Relaxed structures: P-3m1 Ac2O3(0001) on P63/mmc MoTe2(0001)

3 cells of Ac2O3(0001) on 4 of MoTe2(0001), with [01-10] along [11-20]; the film is strained by +0.2% and +0.2% in the plane and −0.1% along its normal. The learned potential PET-MAD placed the film on the substrate, for up to three pairs of terminations. DFT then relaxed up to 6 Å on each side of the interface, with the rest of the substrate held and the rest of the film rigid, and the same atoms of each slab alone.

The interface (18 Ac, 16 Mo, 27 O and 32 Te atoms), relaxed in r2SCAN+rVV10:
93
Lattice="7.0916 0 0 -3.5458 6.1415 0 0 0 57.6" pbc="T T F"
Te 1.768 1.024 6.768
Te 5.314 1.024 6.768
Te -0.005 4.094 6.768
Te 3.541 4.094 6.768
Mo -0.007 2.048 8.557
Mo 3.539 2.048 8.557
Mo -1.78 5.119 8.557
Mo 1.766 5.119 8.557
Te 1.767 1.024 10.351
Te 5.313 1.024 10.351
Te -0.006 4.094 10.351
Te 3.54 4.094 10.351
Te 0 2.047 13.829
Te 3.546 2.047 13.829
Te -1.773 5.118 13.829
Te 1.773 5.118 13.829
Mo 1.773 1.024 15.624
Mo 5.319 1.024 15.624
Mo 0 4.094 15.624
Mo 3.546 4.094 15.624
Te 0 2.047 17.419
Te 3.546 2.047 17.419
Te -1.773 5.118 17.419
Te 1.773 5.118 17.419
Te 1.773 1.024 20.948
Te 5.319 1.024 20.948
Te 0 4.094 20.948
Te 3.546 4.094 20.948
Mo 0 2.047 22.744
Mo 3.546 2.047 22.744
Mo -1.773 5.118 22.744
Mo 1.773 5.118 22.744
Te 1.773 1.024 24.539
Te 5.319 1.024 24.539
Te 0 4.094 24.539
Te 3.546 4.094 24.539
Te -0.002 2.046 27.997
Te 3.543 2.043 27.992
Te -1.783 5.114 27.992
Te 1.762 5.116 27.992
Mo 1.776 1.016 29.785
Mo 5.313 1.019 29.785
Mo -0.011 4.099 29.786
Mo 3.533 4.091 29.784
Te 0.002 2.045 31.563
Te 3.545 2.05 31.577
Te -1.795 5.11 31.581
Te 1.767 5.114 31.582
O 3.304 4.041 34.582
O -0.239 6.094 34.557
O -0.252 1.995 34.835
Ac 4.445 1.995 35.231
Ac 0.956 4.078 35.216
Ac -2.586 6.057 35.215
O 2.208 1.989 36.749
O -1.471 4.141 36.746
O 2.066 5.997 36.75
Ac -0.243 1.994 38.228
Ac 3.298 4.044 38.253
Ac -0.247 6.088 38.254
O 4.507 1.996 38.928
O 0.924 4.019 38.935
O -2.624 6.11 38.936
O -0.247 1.995 40.755
O 3.299 4.042 40.755
O -0.247 6.089 40.755
Ac 4.482 1.994 41.445
Ac 0.936 4.041 41.445
Ac -2.61 6.088 41.445
O 2.119 1.994 42.974
O -1.427 4.041 42.974
O 2.119 6.088 42.974
Ac -0.244 1.993 44.503
Ac 3.302 4.04 44.503
Ac -0.244 6.087 44.503
O 4.485 1.993 45.194
O 0.939 4.04 45.194
O -2.607 6.087 45.194
O -0.244 1.994 46.965
O 3.301 4.041 46.965
O -0.244 6.088 46.965
Ac 4.479 1.991 47.667
Ac 0.933 4.038 47.667
Ac -2.613 6.085 47.667
O 2.113 1.996 49.092
O -1.433 4.043 49.092
O 2.113 6.09 49.092
Ac -0.251 1.997 50.654
Ac 3.294 4.044 50.654
Ac -0.251 6.091 50.654
O 4.474 1.996 51.153
O 0.928 4.044 51.153
O -2.618 6.091 51.153

The strained slab of P-3m1 Ac2O3(0001) alone (18 Ac and 27 O atoms), relaxed in r2SCAN+rVV10:
45
Lattice="7.0916 0 0 -3.5458 6.1415 0 0 0 30.24" pbc="T T F"
O -0.242 1.981 6.785
O 3.304 4.028 6.785
O -0.242 6.075 6.785
Ac 4.486 1.982 7.381
Ac 0.94 4.029 7.381
Ac -2.606 6.076 7.381
O 2.123 1.98 8.907
O -1.423 4.027 8.907
O 2.123 6.074 8.907
Ac -0.242 1.978 10.398
Ac 3.304 4.026 10.398
Ac -0.242 6.073 10.398
O 4.487 1.979 11.087
O 0.941 4.026 11.087
O -2.605 6.073 11.087
O -0.242 1.979 12.898
O 3.304 4.026 12.898
O -0.242 6.073 12.898
Ac 4.487 1.978 13.589
Ac 0.941 4.025 13.589
Ac -2.605 6.073 13.589
O 2.124 1.978 15.117
O -1.422 4.025 15.117
O 2.124 6.072 15.117
Ac -0.239 1.977 16.646
Ac 3.307 4.024 16.646
Ac -0.239 6.072 16.646
O 4.49 1.977 17.338
O 0.944 4.025 17.338
O -2.602 6.072 17.338
O -0.239 1.978 19.108
O 3.307 4.025 19.108
O -0.239 6.073 19.108
Ac 4.484 1.976 19.81
Ac 0.938 4.023 19.81
Ac -2.608 6.07 19.81
O 2.118 1.98 21.235
O -1.428 4.027 21.235
O 2.118 6.074 21.235
Ac -0.246 1.982 22.797
Ac 3.3 4.029 22.797
Ac -0.246 6.076 22.797
O 4.479 1.981 23.296
O 0.933 4.028 23.296
O -2.613 6.075 23.296
